Relaxed structures: CsCaH3

Biaxial strain was applied to CsCaH3 in the (111) plane. Positive strain is tensile. Indices refer to the conventional cell of the ordered crystal (Pm-3m). The atoms and the rest of the lattice relaxed, so that the only stress is the imposed one.

CsCaH3 (Pm-3m), relaxed in LDA (our DFT code):
{"group": "Pm-3m", "cell": {"a": 4.469}, "sites": [["Ca", "1b", 0.5, 0.5, 0.5], ["Cs", "1a", 0, 0, 0], ["H", "3c", 0, 0.5, 0.5]]}

CsCaH3 (Pm-3m), relaxed in r2SCAN+D4 (our DFT code):
{"group": "Pm-3m", "cell": {"a": 4.587}, "sites": [["Ca", "1b", 0.5, 0.5, 0.5], ["Cs", "1a", 0, 0, 0], ["H", "3c", 0, 0.5, 0.5]]}

CsCaH3 (Pm-3m), -1% biaxial strain in the (111) plane, relaxed in LDA (our DFT code):
{"group": "R-3m", "cell": {"a": 6.256, "c": 7.78}, "sites": [["Ca", "3b", 0, 0, 0.5], ["Cs", "3a", 0, 0, 0], ["H", "9e", 0, 0.5, 0]]}

CsCaH3 (Pm-3m), -1% biaxial strain in the (111) plane, relaxed in r2SCAN+D4 (our DFT code):
{"group": "R-3m", "cell": {"a": 6.422, "c": 7.978}, "sites": [["Ca", "3b", 0, 0, 0.5], ["Cs", "3a", 0, 0, 0], ["H", "9e", 0, 0.5, 0]]}

CsCaH3 (Pm-3m), +1% biaxial strain in the (111) plane, relaxed in LDA (our DFT code):
{"group": "R-3m", "cell": {"a": 6.383, "c": 7.701}, "sites": [["Ca", "3b", 0, 0, 0.5], ["Cs", "3a", 0, 0, 0], ["H", "9e", 0, 0.5, 0]]}

CsCaH3 (Pm-3m), +1% biaxial strain in the (111) plane, relaxed in r2SCAN+D4 (our DFT code):
{"group": "R-3m", "cell": {"a": 6.551, "c": 7.913}, "sites": [["Ca", "3b", 0, 0, 0.5], ["Cs", "3a", 0, 0, 0], ["H", "9e", 0, 0.5, 0]]}

CsCaH3 (Pm-3m), +2% biaxial strain in the (111) plane, relaxed in LDA (our DFT code):
{"group": "R-3m", "cell": {"a": 6.446, "c": 7.665}, "sites": [["Ca", "3b", 0, 0, 0.5], ["Cs", "3a", 0, 0, 0], ["H", "9e", 0, 0.5, 0]]}

CsCaH3 (Pm-3m), +2% biaxial strain in the (111) plane, relaxed in PBEsol (Quantum ESPRESSO):
{"group": "R-3m", "cell": {"a": 6.542, "c": 7.786}, "sites": [["Ca", "3b", 0, 0, 0.5], ["Cs", "3a", 0, 0, 0], ["H", "9e", 0, 0.5, 0]]}

CsCaH3 (Pm-3m), +2% biaxial strain in the (111) plane, relaxed in r2SCAN+D4 (our DFT code):
{"group": "R-3m", "cell": {"a": 6.616, "c": 7.883}, "sites": [["Ca", "3b", 0, 0, 0.5], ["Cs", "3a", 0, 0, 0], ["H", "9e", 0, 0.5, 0]]}

CsCaH3 (Pm-3m), +2% biaxial strain in the (111) plane, other dimensions held, relaxed in LDA (our DFT code):
{"group": "R-3m", "cell": {"a": 6.446, "c": 7.74}, "sites": [["Ca", "3b", 0, 0, 0.5], ["Cs", "3a", 0, 0, 0], ["H", "9e", 0, 0.5, 0]]}

CsCaH3 (Pm-3m), +2% biaxial strain in the (111) plane, other dimensions held, relaxed in r2SCAN+D4 (our DFT code):
{"group": "R-3m", "cell": {"a": 6.616, "c": 7.944}, "sites": [["Ca", "3b", 0, 0, 0.5], ["Cs", "3a", 0, 0, 0], ["H", "9e", 0, 0.5, 0]]}
